Relaxed surfaces of CsTe3Th2 (P-3m1)

Miller indices refer to the conventional cell with roughly a = 4.5 Å, c = 12.8 Å. A slab's termination, or an adsorbate's site, needn't be the most stable one. Unless it was free, the lattice is the bulk crystal's, which may come from another functional.

A (01-11) slab (8 Cs, 24 Te and 16 Th atoms), relaxed in r2SCAN with the first 18 atoms held:
48
Lattice="9.1427 0 0 -2.2857 13.1797 0 0 0 31.4843" pbc="T T F"
Th 2.286 6.376 13.1
Th 6.857 6.376 13.1
Te 0 8.374 13.854
Te 4.571 8.374 13.854
Th 2.286 10.371 14.609
Th 6.857 10.371 14.609
Te 0 12.54 15.309
Te 4.571 12.54 15.309
Cs 0 2.378 15.742
Cs 4.571 2.378 15.742
Te 2.286 5.397 16.175
Te 6.857 5.397 16.175
Th 0 7.565 16.876
Th 4.571 7.565 16.876
Te 2.286 9.563 17.63
Te 6.857 9.563 17.63
Th 0 11.561 18.385
Th 4.571 11.561 18.385
Cs 0.005 0.423 7.86
Te 2.283 3.233 8.629
Te 6.86 3.223 8.631
Th -0.004 5.106 9.73
Th 4.576 5.097 9.715
Te 2.29 7.227 9.793
Te 6.853 7.233 9.778
Th 0.001 9.001 10.969
Th 4.571 9.006 10.971
Te 6.858 11.257 11.385
Te 2.285 11.208 11.453
Cs 2.347 1.071 11.82
Cs 6.796 1.069 11.822
Te 0 4.111 12.597
Te 4.571 4.128 12.595
Te 0 0.628 18.89
Te 4.571 0.646 18.888
Cs 2.224 3.686 19.665
Cs 6.918 3.688 19.662
Te 0.001 6.729 20.031
Te 4.57 6.68 20.099
Th 2.285 8.936 20.515
Th 6.858 8.931 20.514
Te -0.005 10.71 21.691
Te 4.576 10.703 21.706
Th 2.29 12.83 21.754
Th 6.852 12.84 21.769
Te 2.289 1.524 22.856
Te 6.854 1.534 22.853
Cs 4.566 4.334 23.624

A (10-10) slab (4 Cs, 12 Te and 8 Th atoms), relaxed in r2SCAN with the first 12 atoms held:
24
Lattice="4.5714 0 0 0 12.571 0 0 0 33.5353" pbc="T T F"
Th 2.286 4.607 13.469
Te 2.286 9.822 13.469
Cs 0 0 14.788
Te 0 6.286 14.788
Te 2.286 2.749 16.108
Th 2.286 7.964 16.108
Th 0 4.607 17.427
Te 0 9.822 17.427
Cs 2.286 0 18.747
Te 2.286 6.286 18.747
Te 0 2.749 20.067
Th 0 7.964 20.067
Te 2.286 3.1 8.301
Th 0 4.503 9.874
Cs 2.286 0.118 10.457
Te 2.286 6.528 10.619
Te 0 2.6 12.274
Th 0 7.848 12.295
Th 2.286 4.723 21.24
Te 2.286 9.971 21.261
Te 0 6.043 22.916
Cs 0 12.453 23.078
Th 2.286 8.068 23.661
Te 0 9.471 25.234
